Relaxed crystal structures

Fe6H (P4/mmm), relaxed in r2SCAN:
{"group": "P4/mmm", "cell": {"a": 2.818, "c": 9.136}, "sites": [["Fe", "1a", 0, 0, 0], ["Fe", "2h", 0.5, 0.5, 0.1816], ["Fe", "2g", 0, 0, 0.3394], ["Fe", "1d", 0.5, 0.5, 0.5], ["H", "1c", 0.5, 0.5, 0]]}

Fe6H (P-4m2), relaxed in r2SCAN:
{"group": "P-4m2", "cell": {"a": 2.915, "c": 8.559}, "sites": [["H", "1a", 0, 0, 0], ["Fe", "2g", 0, 0.5, 0.0922], ["Fe", "2g", 0, 0.5, 0.7445], ["Fe", "2g", 0, 0.5, 0.4187]]}

MnFe6H (I4/mmm), relaxed in r2SCAN:
{"group": "I4/mmm", "cell": {"a": 2.858, "c": 21.172}, "sites": [["Mn", "2a", 0, 0, 0], ["H", "2b", 0, 0, 0.5], ["Fe", "4e", 0, 0, 0.1482], ["Fe", "4e", 0, 0, 0.2841], ["Fe", "4e", 0, 0, 0.418]]}

Mn2Fe6H (Fm-3m), relaxed in r2SCAN:
{"group": "Fm-3m", "cell": {"a": 7.276}, "sites": [["Mn", "8c", 0.25, 0.25, 0.25], ["Fe", "24e", 0.2541, 0, 0], ["H", "4a", 0, 0, 0]]}

Fe8NH (P4/mmm), relaxed in r2SCAN:
{"group": "P4/mmm", "cell": {"a": 5.709, "c": 6.322}, "sites": [["N", "1a", 0, 0, 0], ["N", "1d", 0.5, 0.5, 0.5], ["H", "2f", 0, 0.5, 0], ["Fe", "2g", 0, 0, 0.2945], ["Fe", "2h", 0.5, 0.5, 0.2064], ["Fe", "4j", 0.2438, 0.2438, 0], ["Fe", "4k", 0.2578, 0.2578, 0.5], ["Fe", "4i", 0, 0.5, 0.2663]]}

Fe6H (P4/nmm), relaxed in r2SCAN:
{"group": "P4/nmm", "origin": 2, "cell": {"a": 2.822, "c": 18.227}, "sites": [["Fe", "2c", 0.25, 0.25, 0.0511], ["Fe", "2c", 0.25, 0.25, 0.8608], ["Fe", "2c", 0.25, 0.25, 0.219], ["Fe", "2c", 0.25, 0.25, 0.7006], ["Fe", "2c", 0.25, 0.25, 0.3796], ["Fe", "2c", 0.25, 0.25, 0.5402], ["H", "2c", 0.25, 0.25, 0.9545]]}

Fe6H (C2/m), relaxed in r2SCAN:
{"group": "C2/m", "cell": {"a": 4.147, "b": 2.808, "c": 12.474, "beta": 93.14}, "sites": [["H", "2a", 0, 0, 0], ["Fe", "4i", 0.6966, 0, 0.0913], ["Fe", "4i", 0.2151, 0, 0.2549], ["Fe", "4i", 0.7378, 0, 0.4182]]}

Fe6H (C2/m), relaxed in r2SCAN:
{"group": "C2/m", "cell": {"a": 4.144, "b": 2.82, "c": 24.947, "beta": 93.26}, "sites": [["Fe", "2a", 0, 0, 0], ["H", "4i", 0.6948, 0, 0.0477], ["Fe", "4i", 0.3731, 0, 0.0918], ["Fe", "4i", 0.8955, 0, 0.1738], ["Fe", "4i", 0.4214, 0, 0.2553], ["Fe", "4i", 0.9485, 0, 0.3369], ["Fe", "4i", 0.4745, 0, 0.4184], ["Fe", "2c", 0, 0, 0.5]]}
